Relaxed structures from a DFT study of Ru on Ta's site in Ta2O5 (C2/c)

They can include metastable forms and reference structures, such as a clean host or a free molecule. Learned potentials proposed many of the starting structures, and made any amorphous part.

A periodic cell (O50RuTa19, charge -3), relaxed in r2SCAN:
70
Lattice="6.4114 -7.3006 0.0282 -7.7548 -2.4335 5.341 -5.068 -7.3006 -5.3974" pbc="T T T"
Ta -0.631 -13.472 -4.154
O -5.359 -6.778 -4.023
Ta -3.645 -11.038 -3.937
Ru -3.468 -6.093 -3.756
O -1.765 -14.967 -3.389
O -1.809 -10.094 -3.409
O -4.341 -9.496 -2.856
O 2.151 -11.884 -2.752
O -0.763 -12.444 -2.574
O -7.17 -10.009 -2.6
O -0.796 -7.588 -2.584
O -3.291 -11.827 -2.036
O 3.15 -9.355 -1.98
O -3.344 -7.014 -1.868
Ta -1.604 -6.071 -1.593
Ta -1.466 -10.985 -1.51
Ta -7.869 -8.497 -1.476
O -6.094 -12.651 -1.372
O 0.288 -10.203 -1.39
O -6.097 -7.793 -1.373
O 0.278 -5.408 -1.361
Ta 2.07 -10.909 -1.255
Ta -4.349 -8.563 -1.276
Ta -4.36 -13.49 -1.156
Ta 2.032 -6.034 -1.224
O -2.4 -14.233 -0.707
O -8.85 -11.848 -0.745
O -2.488 -9.414 -0.704
O 3.966 -6.944 -0.666
O -2.47 -4.506 -0.706
O -4.924 -14.853 -0.111
O -5.013 -10.016 -0.137
O 1.454 -7.585 -0.14
O -4.991 -5.104 -0.133
O 1.42 -2.719 -0.114
O -7.849 -14.334 0.094
O -1.408 -11.867 0.118
O -7.806 -9.476 0.086
O -1.457 -7.026 0.073
O -1.439 -2.151 0.113
O -10.279 -10.144 0.589
O -3.927 -12.477 0.679
O -3.983 -7.649 0.687
O 2.422 -5.219 0.665
O -3.952 -2.768 0.682
Ta -8.555 -10.976 1.177
Ta -2.096 -8.487 1.163
Ta -8.473 -6.046 1.209
Ta -2.126 -3.654 1.214
O -6.738 -11.686 1.311
O -0.334 -9.238 1.326
O -6.72 -6.801 1.324
O -0.361 -4.394 1.316
Ta -4.962 -6.074 1.432
Ta -4.984 -10.969 1.45
Ta 1.434 -8.505 1.467
O -9.423 -7.567 1.901
O -3.124 -10.053 1.985
O -3.116 -5.21 1.976
O -5.652 -9.471 2.546
O 0.773 -7.043 2.554
O -5.616 -4.597 2.573
O -2.111 -7.559 2.777
O -8.474 -5.087 2.793
O -4.638 -6.963 3.358
O -4.615 -2.092 3.351
Ta -2.784 -10.897 3.908
Ta -2.772 -6.085 3.917
O -1.007 -10.184 4.022
Ta -5.673 -3.614 4.181

A periodic cell (O50RuTa19, charge -1, atomic moments summing to 1.9 μB), relaxed in r2SCAN:
70
Lattice="6.4114 -7.3006 0.0282 -7.7548 -2.4335 5.341 -5.068 -7.3006 -5.3974" pbc="T T T"
Ta -0.676 -13.45 -4.127
O -5.372 -6.792 -4.054
Ta -3.63 -10.999 -3.968
Ru -3.543 -6.056 -3.882
O -1.778 -14.96 -3.386
O -1.804 -10.087 -3.383
O 2.101 -11.884 -2.823
O -4.308 -9.486 -2.841
O -0.779 -12.44 -2.555
O -7.176 -10.008 -2.584
O -0.782 -7.565 -2.555
O -3.305 -11.847 -2.01
O 3.128 -9.378 -1.995
O -3.289 -6.937 -2.029
Ta -1.444 -10.961 -1.462
Ta -7.848 -8.504 -1.468
O -6.076 -12.673 -1.359
O 0.318 -10.226 -1.356
O -6.076 -7.792 -1.38
Ta -1.442 -6.058 -1.444
Ta 2.1 -10.937 -1.275
Ta -4.295 -8.494 -1.296
O 0.337 -5.358 -1.342
Ta -4.309 -13.405 -1.236
Ta 2.116 -6.055 -1.232
O -2.442 -14.254 -0.692
O -8.867 -11.834 -0.731
O -2.463 -9.385 -0.71
O 3.956 -6.954 -0.665
O -2.459 -4.518 -0.701
O -4.972 -9.988 -0.16
O -4.973 -5.126 -0.161
O -4.943 -14.893 -0.116
O 1.444 -7.568 -0.131
O 1.424 -2.715 -0.134
O -7.853 -14.341 0.1
O -1.45 -11.889 0.135
O -7.835 -9.461 0.101
O -1.448 -7.029 0.119
O -1.449 -2.162 0.128
O -10.338 -10.122 0.598
O -3.959 -12.509 0.679
O -3.954 -7.633 0.661
O 2.449 -5.21 0.685
O -3.957 -2.78 0.665
Ta -8.575 -10.952 1.208
Ta -2.122 -8.542 1.235
Ta -8.518 -6.096 1.218
Ta -2.12 -3.671 1.242
O -6.765 -11.658 1.296
O -0.337 -9.231 1.333
O -6.741 -6.803 1.315
O -0.349 -4.384 1.33
Ta -5.001 -10.965 1.402
Ta 1.445 -8.534 1.441
Ta -4.975 -6.079 1.416
O -3.134 -10.073 1.984
O -9.496 -7.626 1.962
O -3.123 -5.212 1.985
O -5.639 -9.469 2.539
O 0.766 -7.055 2.574
O -5.627 -4.606 2.552
O -2.116 -7.562 2.798
O -8.513 -5.127 2.792
O -4.62 -6.963 3.349
O -4.619 -2.093 3.349
Ta -2.794 -10.938 3.923
Ta -2.786 -6.068 3.938
O -1.023 -10.212 4.004
Ta -5.669 -3.603 4.133

A periodic cell (O50RuTa19, charge +1, atomic moments summing to 1.9 μB), relaxed in r2SCAN:
70
Lattice="6.4114 -7.3006 0.0282 -7.7548 -2.4335 5.341 -5.068 -7.3006 -5.3974" pbc="T T T"
Ta -0.717 -13.42 -4.119
Ta -3.622 -10.972 -3.986
O -5.324 -6.746 -4.033
Ru -3.563 -6.056 -3.89
O -1.775 -14.95 -3.379
O -1.797 -10.078 -3.378
O 2.126 -11.943 -2.836
O -4.301 -9.482 -2.849
O -0.764 -12.422 -2.564
O -7.188 -10.013 -2.577
O -0.785 -7.565 -2.551
O -3.288 -6.947 -2.085
O -3.291 -11.832 -2.025
O 3.125 -9.407 -2.001
Ta -7.848 -8.51 -1.475
Ta -1.421 -10.917 -1.448
O -6.08 -7.793 -1.383
Ta -1.418 -6.065 -1.434
Ta -4.259 -13.33 -1.279
O -6.064 -12.7 -1.332
O 0.35 -10.227 -1.347
Ta -4.304 -8.511 -1.291
O 0.345 -5.35 -1.342
Ta 2.125 -10.935 -1.234
Ta 2.127 -6.059 -1.242
O -2.491 -14.274 -0.688
O -8.889 -11.812 -0.71
O -2.459 -9.384 -0.713
O 3.959 -6.958 -0.661
O -2.455 -4.525 -0.706
O -4.974 -10.01 -0.176
O -4.964 -5.151 -0.184
O -4.968 -14.932 -0.074
O 1.439 -7.554 -0.123
O 1.435 -2.678 -0.136
O -7.841 -14.343 0.101
O -1.467 -11.904 0.116
O -7.882 -9.463 0.109
O -1.456 -7.034 0.124
O -1.448 -2.166 0.136
O -3.958 -7.645 0.65
O -3.963 -2.787 0.643
O -3.979 -12.539 0.675
O -10.415 -10.015 0.675
O 2.482 -5.205 0.699
Ta -8.528 -10.968 1.219
Ta -8.514 -6.094 1.213
Ta -2.103 -3.678 1.247
O -6.76 -11.669 1.323
O -0.338 -9.24 1.329
Ta -2.118 -8.539 1.251
O -6.746 -6.811 1.302
O -0.333 -4.386 1.339
Ta -4.98 -10.959 1.407
Ta 1.434 -8.53 1.434
Ta -4.969 -6.105 1.401
O -9.546 -7.656 1.941
O -3.138 -10.084 1.981
O -3.134 -5.207 1.989
O -5.641 -9.473 2.534
O -5.651 -4.6 2.519
O 0.763 -7.064 2.591
O -2.122 -7.557 2.808
O -8.527 -5.14 2.787
O -4.624 -6.953 3.345
O -4.631 -2.091 3.357
Ta -2.786 -10.939 3.931
Ta -2.789 -6.061 3.938
O -1.022 -10.211 4.014
Ta -5.664 -3.62 4.073

A periodic cell (O50RuTa19, charge +3), relaxed in r2SCAN:
70
Lattice="6.4114 -7.3006 0.0282 -7.7548 -2.4335 5.341 -5.068 -7.3006 -5.3974" pbc="T T T"
Ta -0.848 -13.367 -4.149
Ta -3.635 -10.919 -3.989
O -5.287 -6.735 -4.021
Ru -3.626 -6.071 -3.877
O -1.782 -14.946 -3.374
O -1.785 -10.089 -3.384
O -4.298 -9.456 -2.869
O 2.144 -11.967 -2.84
O -0.739 -12.429 -2.579
O -7.193 -10.023 -2.573
O -0.809 -7.574 -2.571
O -3.267 -11.815 -2.055
O -3.31 -6.93 -2.084
O 3.124 -9.422 -2.015
Ta -7.856 -8.525 -1.488
O -6.065 -12.703 -1.352
Ta -1.415 -10.901 -1.444
O 0.367 -10.235 -1.359
O -6.089 -7.807 -1.383
Ta -1.412 -6.078 -1.432
O 0.343 -5.355 -1.358
Ta -4.242 -13.272 -1.312
Ta -4.322 -8.532 -1.269
Ta 2.119 -6.076 -1.288
Ta 2.138 -10.9 -1.158
O -2.539 -14.291 -0.69
O -8.906 -11.821 -0.711
O -2.452 -9.388 -0.723
O 3.95 -6.974 -0.682
O -2.455 -4.531 -0.713
O -4.965 -10.051 -0.202
O -4.962 -5.178 -0.215
O 1.438 -7.543 -0.126
O 1.445 -2.64 -0.142
O -4.973 -14.917 -0.002
O -7.771 -14.393 0.079
O -1.487 -11.924 0.099
O -7.954 -9.473 0.109
O -1.457 -7.047 0.121
O -1.452 -2.173 0.138
O -3.961 -7.672 0.634
O -3.97 -2.792 0.64
O -3.997 -12.58 0.657
O 2.5 -5.193 0.695
O -10.482 -9.945 0.755
Ta -8.47 -11.014 1.216
Ta -2.103 -8.555 1.243
Ta -8.506 -6.111 1.203
Ta -2.082 -3.689 1.246
O -6.738 -11.701 1.328
O -0.335 -9.267 1.32
O -6.749 -6.836 1.283
O -0.317 -4.393 1.341
Ta -4.951 -10.969 1.41
Ta 1.414 -8.511 1.433
Ta -4.963 -6.139 1.368
O -9.597 -7.681 1.93
O -3.14 -10.1 1.968
O -3.147 -5.214 1.982
O -5.689 -4.607 2.448
O -5.66 -9.48 2.493
O 0.747 -7.069 2.598
O -2.12 -7.565 2.796
O -8.534 -5.152 2.772
O -4.628 -6.956 3.337
O -4.641 -2.1 3.347
Ta -2.769 -10.947 3.929
Ta -2.78 -6.075 3.907
O -1.01 -10.215 4.035
Ta -5.649 -3.66 3.984

A periodic cell (O50RuTa19, charge -2, atomic moments summing to 1 μB), relaxed in r2SCAN:
70
Lattice="6.4114 -7.3006 0.0282 -7.7548 -2.4335 5.341 -5.068 -7.3006 -5.3974" pbc="T T T"
Ta -0.657 -13.461 -4.146
O -5.382 -6.784 -4.063
Ta -3.638 -11.022 -3.946
Ru -3.505 -6.089 -3.824
O -1.773 -14.971 -3.386
O -1.805 -10.082 -3.396
O 2.135 -11.897 -2.799
O -4.325 -9.486 -2.848
O -0.764 -12.441 -2.567
O -7.175 -10.009 -2.588
O -0.784 -7.567 -2.569
O -3.293 -11.835 -2.027
O 3.132 -9.376 -1.99
O -3.289 -6.978 -1.938
Ta -1.465 -10.986 -1.484
Ta -7.857 -8.493 -1.47
Ta -1.496 -6.064 -1.481
O -6.092 -12.646 -1.368
O 0.302 -10.224 -1.379
O -6.083 -7.792 -1.373
Ta 2.08 -10.926 -1.27
Ta -4.313 -8.519 -1.29
O 0.316 -5.381 -1.341
Ta -4.357 -13.473 -1.19
Ta 2.088 -6.049 -1.23
O -2.411 -14.24 -0.702
O -8.863 -11.831 -0.736
O -2.472 -9.396 -0.702
O 3.955 -6.951 -0.673
O -2.462 -4.515 -0.704
O -4.978 -5.119 -0.153
O -4.938 -14.865 -0.142
O -4.989 -9.996 -0.15
O 1.45 -7.583 -0.143
O 1.428 -2.708 -0.115
O -7.861 -14.327 0.094
O -1.43 -11.88 0.132
O -7.828 -9.47 0.093
O -1.438 -7.023 0.113
O -1.446 -2.156 0.125
O -10.319 -10.121 0.602
O -3.943 -12.491 0.678
O -3.962 -7.638 0.676
O 2.433 -5.214 0.672
O -3.956 -2.779 0.664
Ta -8.562 -10.963 1.2
Ta -2.112 -8.528 1.211
Ta -8.505 -6.082 1.216
Ta -2.129 -3.66 1.236
O -6.753 -11.671 1.303
O -0.337 -9.236 1.333
O -6.731 -6.803 1.321
O -0.357 -4.383 1.321
Ta -4.991 -10.967 1.416
Ta -4.972 -6.08 1.423
Ta 1.44 -8.515 1.452
O -9.452 -7.598 1.947
O -3.131 -10.065 1.986
O -3.126 -5.208 1.979
O -5.643 -9.469 2.539
O 0.774 -7.042 2.547
O -5.625 -4.604 2.564
O -2.116 -7.556 2.788
O -8.499 -5.108 2.794
O -4.63 -6.962 3.348
O -4.621 -2.094 3.351
Ta -2.789 -10.926 3.919
Ta -2.782 -6.065 3.93
O -1.02 -10.201 4.008
Ta -5.674 -3.606 4.153

A periodic cell (O50RuTa19, atomic moments summing to 2.8 μB), relaxed in r2SCAN:
70
Lattice="6.4114 -7.3006 0.0282 -7.7548 -2.4335 5.341 -5.068 -7.3006 -5.3974" pbc="T T T"
Ta -0.697 -13.43 -4.126
O -5.322 -6.756 -4.054
Ta -3.627 -10.988 -3.971
Ru -3.552 -6.062 -3.888
O -1.769 -14.951 -3.39
O -1.798 -10.081 -3.377
O 2.128 -11.904 -2.839
O -4.303 -9.488 -2.839
O -0.764 -12.433 -2.565
O -7.18 -10.01 -2.583
O -0.78 -7.562 -2.554
O -3.296 -11.85 -2.011
O 3.127 -9.39 -1.994
O -3.288 -6.942 -2.035
Ta -1.439 -10.94 -1.453
Ta -7.847 -8.505 -1.473
O -6.077 -12.675 -1.355
O 0.333 -10.234 -1.351
O -6.076 -7.791 -1.386
Ta -1.435 -6.069 -1.43
Ta -4.298 -13.382 -1.254
Ta 2.112 -10.941 -1.261
Ta -4.299 -8.5 -1.291
O 0.338 -5.356 -1.345
Ta 2.119 -6.056 -1.236
O -2.462 -14.266 -0.691
O -8.881 -11.819 -0.719
O -2.459 -9.387 -0.706
O 3.963 -6.954 -0.661
O -2.457 -4.521 -0.707
O -4.973 -9.997 -0.161
O -4.972 -5.137 -0.167
O -4.969 -14.898 -0.107
O 1.443 -7.561 -0.129
O 1.435 -2.693 -0.127
O -7.848 -14.337 0.102
O -1.454 -11.901 0.128
O -7.856 -9.461 0.103
O -1.449 -7.033 0.13
O -1.445 -2.162 0.135
O -10.379 -10.051 0.632
O -3.958 -2.785 0.648
O -3.966 -12.521 0.678
O -3.955 -7.639 0.66
O 2.472 -5.21 0.695
Ta -8.553 -10.957 1.215
Ta -2.122 -8.544 1.25
Ta -8.519 -6.096 1.211
Ta -2.112 -3.674 1.243
O -6.768 -11.661 1.311
O -0.337 -9.236 1.332
O -6.749 -6.811 1.31
O -0.34 -4.386 1.33
Ta -4.992 -10.965 1.406
Ta 1.442 -8.536 1.434
Ta -4.976 -6.093 1.411
O -9.544 -7.658 1.94
O -3.134 -10.083 1.985
O -3.131 -5.209 1.987
O -5.635 -9.471 2.539
O -5.643 -4.599 2.536
O 0.766 -7.06 2.576
O -2.121 -7.559 2.806
O -8.526 -5.143 2.789
O -4.62 -2.093 3.343
O -4.624 -6.954 3.35
Ta -2.793 -10.942 3.927
Ta -2.79 -6.06 3.937
O -1.024 -10.216 4.007
Ta -5.665 -3.608 4.102

A periodic cell (O50RuTa19, charge +2, atomic moments summing to 0.9 μB), relaxed in r2SCAN:
70
Lattice="6.4114 -7.3006 0.0282 -7.7548 -2.4335 5.341 -5.068 -7.3006 -5.3974" pbc="T T T"
Ta -0.772 -13.392 -4.144
Ta -3.619 -10.948 -3.988
O -5.327 -6.718 -4.041
Ru -3.594 -6.05 -3.899
O -1.779 -14.944 -3.377
O -1.784 -10.076 -3.385
O -4.299 -9.475 -2.856
O 2.171 -11.973 -2.83
O -0.742 -12.42 -2.581
O -7.195 -10.012 -2.576
O -0.785 -7.57 -2.569
O -3.268 -11.822 -2.039
O 3.132 -9.415 -2.001
O -3.296 -6.942 -2.048
Ta -7.857 -8.506 -1.476
O -6.069 -12.682 -1.357
Ta -1.422 -10.909 -1.445
O 0.366 -10.235 -1.366
O -6.088 -7.807 -1.373
Ta -1.427 -6.078 -1.439
O 0.339 -5.356 -1.358
Ta -4.261 -13.296 -1.289
Ta -4.306 -8.503 -1.296
Ta 2.118 -6.057 -1.266
Ta 2.138 -10.899 -1.172
O -2.509 -14.275 -0.696
O -8.904 -11.794 -0.712
O -2.45 -9.387 -0.714
O 3.959 -6.96 -0.677
O -2.45 -4.525 -0.707
O -4.961 -10.021 -0.182
O -4.962 -5.166 -0.207
O -5.023 -14.902 -0.067
O 1.441 -7.548 -0.128
O 1.453 -2.631 -0.123
O -7.841 -14.331 0.089
O -1.463 -11.908 0.109
O -7.938 -9.47 0.113
O -1.45 -7.039 0.125
O -1.449 -2.162 0.144
O -3.955 -7.663 0.646
O -3.969 -2.787 0.64
O -3.978 -12.551 0.662
O 2.482 -5.197 0.689
O -10.464 -9.919 0.76
Ta -8.454 -11.01 1.223
Ta -2.099 -8.542 1.244
Ta -8.506 -6.098 1.205
Ta -2.084 -3.679 1.249
O -6.724 -11.699 1.332
O -0.329 -9.25 1.329
O -6.745 -6.825 1.288
O -0.319 -4.385 1.335
Ta -4.938 -10.948 1.405
Ta 1.429 -8.503 1.436
Ta -4.958 -6.136 1.368
O -9.569 -7.659 1.931
O -3.128 -10.091 1.976
O -3.152 -5.201 1.978
O -5.643 -9.474 2.516
O -5.687 -4.601 2.458
O 0.753 -7.058 2.595
O -2.124 -7.555 2.802
O -8.528 -5.143 2.779
O -4.632 -6.942 3.335
O -4.638 -2.094 3.353
Ta -2.769 -10.939 3.934
Ta -2.789 -6.062 3.915
O -1.007 -10.217 4.028
Ta -5.646 -3.655 3.993

A periodic cell (O120RuTa47, charge -3), relaxed in r2SCAN:
168
Lattice="-12.8228 0 -0.0563 -3.7247 7.3006 -10.7666 -3.7247 -7.3006 -10.7666" pbc="T T T"
O -7.765 0.516 -20.161
O -10.582 -0.367 -19.533
O -13.117 0.252 -18.984
O -16.012 -0.307 -18.746
O -12.096 -2.104 -18.177
O -18.553 0.279 -18.045
Ta -16.805 1.218 -17.755
Ta -10.288 -1.177 -17.612
O -8.508 -0.499 -17.498
O -14.942 1.883 -17.52
Ta -6.761 -1.25 -17.412
Ta -13.19 1.242 -17.405
O -17.695 -2.122 -16.885
O -17.685 2.791 -16.878
O -11.268 0.341 -16.849
O -7.383 -2.745 -16.288
O -13.761 -0.287 -16.289
O -7.381 2.176 -16.27
O -16.688 0.271 -16.081
O -10.264 -2.179 -16.045
O -10.255 2.699 -16.014
O -12.762 -2.806 -15.499
O -12.777 2.093 -15.49
O -6.396 -0.377 -15.446
Ta -17.321 -1.181 -14.993
Ta -17.343 3.617 -14.955
Ta -10.892 -3.675 -14.921
O -15.568 -1.959 -14.86
Ta -10.941 1.198 -14.926
O -9.125 -4.389 -14.815
O -9.16 0.491 -14.822
O -15.561 2.928 -14.828
Ta -7.34 -3.679 -14.694
Ta -13.79 -1.288 -14.717
Ta -7.383 1.185 -14.731
Ta -13.801 3.664 -14.719
O -11.943 -0.347 -14.188
O -11.915 4.5 -14.175
O -5.529 -2.777 -14.15
O -5.531 2.077 -14.146
O -14.427 -4.611 -13.655
O -8.043 -2.174 -13.604
O -14.465 0.253 -13.633
O -8.036 2.693 -13.591
O -14.405 5.135 -13.6
O -17.322 -5.129 -13.381
O -10.889 -2.712 -13.356
O -17.341 -0.27 -13.378
O -17.336 4.585 -13.372
O -10.925 2.145 -13.34
O -7.012 -4.529 -12.782
O -13.396 -2.08 -12.826
O -7.029 0.343 -12.767
O -13.428 2.761 -12.802
O -7.019 5.21 -12.77
Ta -11.64 -1.223 -12.257
Ta -11.57 -6.065 -12.225
O -9.791 -5.361 -12.151
Ta -5.157 -3.604 -12.206
O -16.225 -2.907 -12.153
O -9.828 -0.497 -12.168
Ta -5.187 1.219 -12.209
O -16.233 1.929 -12.161
Ta -11.579 3.654 -12.231
Ta -5.169 6.087 -12.204
Ta -14.455 1.223 -12.071
O -9.806 4.364 -12.135
Ta -8.022 -6.061 -12.015
Ta -14.501 -3.785 -11.951
Ta -8.076 -1.2 -12.037
Ta -8.03 3.665 -12.029
Ta -14.454 6.154 -12
O -12.534 -4.505 -11.495
O -6.191 -2.08 -11.455
O -12.612 0.348 -11.49
O -6.197 2.771 -11.463
O -12.584 5.177 -11.509
O -15.133 4.566 -10.974
O -15.07 -5.153 -10.929
O -8.703 -2.69 -10.913
O -15.116 -0.268 -10.941
O -8.707 2.159 -10.916
O -8.696 7.028 -10.927
O -11.54 -7.04 -10.667
O -11.557 -2.128 -10.659
O -11.579 2.69 -10.654
O -5.181 -4.592 -10.649
O -5.178 0.265 -10.629
O -5.171 5.123 -10.632
O -14.015 6.852 -10.175
O -7.711 -5.201 -10.125
O -14.072 -2.762 -10.12
O -7.691 -0.346 -10.095
O -14.099 2.075 -10.122
O -7.686 4.516 -10.09
Ta -12.285 6.059 -9.568
Ta -5.716 -6.155 -9.537
Ta -12.208 -3.643 -9.546
Ta -5.844 -1.248 -9.527
Ta -12.256 1.191 -9.548
Ta -5.855 3.634 -9.508
O -10.469 5.346 -9.472
O -10.448 -4.375 -9.447
Ta -8.673 -3.696 -9.351
O -4.066 -1.944 -9.418
Ta -15.105 -1.252 -9.377
O -10.48 0.483 -9.446
O -4.081 2.909 -9.426
Ta -15.126 3.621 -9.4
Ta -8.707 1.189 -9.348
Ta -8.723 6.082 -9.342
Ru -14.967 -6.113 -9.186
O -13.154 -5.157 -8.84
O -6.863 -2.778 -8.777
O -13.272 -0.343 -8.805
O -6.866 2.078 -8.78
O -13.282 4.483 -8.807
O -2.932 -4.593 -8.156
O -9.369 -2.156 -8.237
O -2.963 0.266 -8.213
O -9.376 2.694 -8.241
O -2.984 5.105 -8.229
O -12.22 -2.672 -7.963
O -5.849 -0.27 -7.96
O -12.262 2.149 -7.975
O -5.858 -5.14 -7.942
O -5.852 4.58 -7.938
O -8.4 -4.529 -7.407
O -14.753 -2.057 -7.44
O -8.354 0.345 -7.411
O -14.774 2.764 -7.437
Ta -6.508 -3.685 -6.853
Ta -12.913 -1.206 -6.854
Ta -12.944 3.666 -6.866
Ta -6.514 1.225 -6.833
O -11.16 4.361 -6.77
Ta -2.98 -3.622 -6.66
O -4.774 -2.909 -6.74
Ta -9.364 -1.217 -6.663
O -11.142 -0.485 -6.747
O -4.738 1.93 -6.74
Ta -9.388 3.653 -6.663
Ta -2.961 1.222 -6.64
O -7.547 -2.097 -6.091
O -13.947 0.346 -6.116
O -7.532 2.766 -6.102
O -10.043 2.143 -5.574
O -10.066 -2.701 -5.545
O -3.636 -0.277 -5.528
O -12.928 -2.164 -5.28
O -6.504 0.258 -5.27
O -12.928 2.686 -5.3
O -2.617 -2.77 -4.662
O -9.016 -0.349 -4.715
O -2.617 2.074 -4.693
Ta -7.205 -1.247 -4.155
Ta -13.594 1.192 -4.172
O -11.821 0.48 -4.079
O -5.415 -1.943 -4.049
Ta -10.053 1.222 -3.965
Ta -3.647 -1.237 -3.95
O -1.788 -0.35 -3.372
O -8.186 2.079 -3.422
O -4.286 0.264 -2.83
O -7.184 -0.277 -2.588
O -9.684 0.35 -2.041
O -12.504 -0.487 -1.415
O -2.453 0.334 -0.688

A periodic cell (O120RuTa47, charge -1, atomic moments summing to 1.9 μB), relaxed in r2SCAN:
168
Lattice="-12.8228 0 -0.0563 -3.7247 7.3006 -10.7666 -3.7247 -7.3006 -10.7666" pbc="T T T"
O -17.785 -0.39 -20.933
O -7.758 0.51 -20.19
O -10.573 -0.357 -19.542
O -13.093 0.269 -18.999
O -15.991 -0.272 -18.737
O -12.083 -2.091 -18.181
O -18.501 0.366 -18.213
Ta -10.245 -1.192 -17.61
Ta -16.649 1.242 -17.635
O -8.467 -0.492 -17.511
O -14.873 1.942 -17.525
Ta -6.689 -1.185 -17.435
Ta -13.095 1.238 -17.431
O -17.669 -2.08 -16.901
O -11.258 0.345 -16.855
O -17.665 2.783 -16.885
O -7.349 -2.694 -16.303
O -13.765 -0.272 -16.312
O -7.354 2.166 -16.3
O -16.658 0.271 -16.064
O -10.247 -2.166 -16.039
O -10.241 2.697 -16.024
O -12.753 -2.786 -15.497
O -6.343 -0.343 -15.478
O -12.755 2.091 -15.486
Ta -17.325 -1.232 -14.952
Ta -10.906 -3.669 -14.919
O -15.552 -1.945 -14.855
Ta -10.918 1.201 -14.91
Ta -17.328 3.633 -14.946
O -9.128 -4.372 -14.831
O -9.138 0.493 -14.821
O -15.55 2.929 -14.843
Ta -7.352 -3.663 -14.737
Ta -13.772 -1.249 -14.747
Ta -7.362 1.2 -14.736
Ta -13.78 3.652 -14.737
O -5.514 -2.777 -14.156
O -11.935 -0.351 -14.173
O -11.917 4.514 -14.173
O -5.519 2.085 -14.149
O -14.437 -4.619 -13.623
O -8.026 -2.165 -13.617
O -14.442 0.257 -13.634
O -8.026 2.701 -13.61
O -14.417 5.134 -13.611
O -17.321 -5.133 -13.382
O -17.326 -0.27 -13.379
O -17.328 4.596 -13.373
O -10.909 -2.705 -13.349
O -10.912 2.159 -13.338
O -7.005 -4.518 -12.792
O -13.429 -2.112 -12.801
O -7.013 0.344 -12.784
O -13.419 2.771 -12.804
O -7.011 5.212 -12.781
Ta -11.569 -6.071 -12.232
Ta -5.169 -3.634 -12.197
O -16.21 -2.942 -12.154
Ta -11.593 -1.209 -12.232
Ta -5.173 1.232 -12.205
O -16.218 1.935 -12.164
Ta -11.582 3.672 -12.224
Ta -5.17 6.1 -12.201
O -9.794 -5.357 -12.149
O -9.812 -0.5 -12.141
Ta -14.44 1.231 -12.07
O -9.803 4.373 -12.135
Ta -8.018 -6.057 -12.031
Ta -14.444 -3.68 -12.029
Ta -8.035 -1.202 -12.045
Ta -8.028 3.671 -12.041
Ta -14.452 6.138 -12.031
O -12.575 -4.523 -11.484
O -6.184 -2.085 -11.466
O -12.599 0.343 -11.49
O -6.187 2.777 -11.464
O -12.592 5.204 -11.495
O -15.104 -0.272 -10.952
O -15.121 4.583 -10.968
O -15.079 -5.166 -10.914
O -8.693 -2.7 -10.929
O -8.697 2.161 -10.928
O -8.691 7.035 -10.929
O -11.555 -7.026 -10.664
O -11.577 -2.16 -10.658
O -11.581 2.699 -10.657
O -5.167 -4.601 -10.638
O -5.174 0.268 -10.635
O -5.172 5.132 -10.633
O -7.677 -5.206 -10.112
O -14.086 -2.783 -10.115
O -7.682 -0.348 -10.099
O -14.094 2.082 -10.125
O -7.686 4.519 -10.097
Ta -12.291 6.088 -9.555
Ta -5.75 -6.145 -9.518
O -10.46 -4.376 -9.451
Ta -12.235 -3.671 -9.54
Ta -5.841 -1.24 -9.52
O -10.475 0.488 -9.452
Ta -12.25 1.196 -9.545
Ta -5.845 3.632 -9.516
O -10.483 5.38 -9.465
Ta -8.678 -3.689 -9.368
O -4.063 -1.94 -9.426
Ta -15.107 -1.243 -9.384
Ta -8.7 1.194 -9.359
O -4.069 2.922 -9.424
Ta -15.113 3.63 -9.397
Ta -8.711 6.072 -9.36
Ru -15.024 -6.057 -9.308
O -13.219 -5.198 -8.798
O -6.852 -2.78 -8.781
O -13.267 -0.346 -8.807
O -6.86 2.084 -8.781
O -13.274 4.512 -8.809
O -2.967 -4.579 -8.225
O -9.358 -2.169 -8.246
O -2.955 0.267 -8.217
O -9.371 2.698 -8.244
O -2.962 5.131 -8.222
O -12.238 -2.695 -7.972
O -5.841 -0.267 -7.954
O -12.255 2.162 -7.976
O -5.843 -5.139 -7.946
O -5.844 4.59 -7.943
O -8.361 -4.524 -7.411
O -14.757 -2.079 -7.442
O -8.35 0.345 -7.415
O -14.767 2.778 -7.442
Ta -12.915 -1.202 -6.86
Ta -12.928 3.673 -6.868
Ta -6.497 -3.657 -6.843
O -11.139 -0.493 -6.766
Ta -6.512 1.232 -6.833
O -11.15 4.373 -6.771
Ta -2.958 -3.64 -6.672
O -4.74 -2.921 -6.74
Ta -9.361 -1.212 -6.678
O -4.735 1.939 -6.742
Ta -9.375 3.667 -6.676
Ta -2.958 1.234 -6.649
O -7.527 -2.094 -6.095
O -13.939 0.348 -6.125
O -7.53 2.778 -6.099
O -10.044 -2.7 -5.551
O -10.039 2.166 -5.556
O -3.628 -0.267 -5.532
O -12.924 -2.162 -5.288
O -6.511 0.266 -5.267
O -12.931 2.704 -5.298
O -2.613 -2.777 -4.699
O -9.02 -0.347 -4.728
O -2.614 2.088 -4.705
Ta -7.185 -1.246 -4.154
Ta -13.594 1.197 -4.18
O -5.405 -1.942 -4.055
O -11.818 0.492 -4.089
Ta -3.63 -1.235 -3.963
Ta -10.039 1.196 -3.986
O -1.786 -0.347 -3.383
O -8.197 2.089 -3.418
O -4.286 0.266 -2.837
O -7.18 -0.271 -2.588
O -9.686 0.348 -2.048
O -12.499 -0.483 -1.418
O -2.452 0.344 -0.695
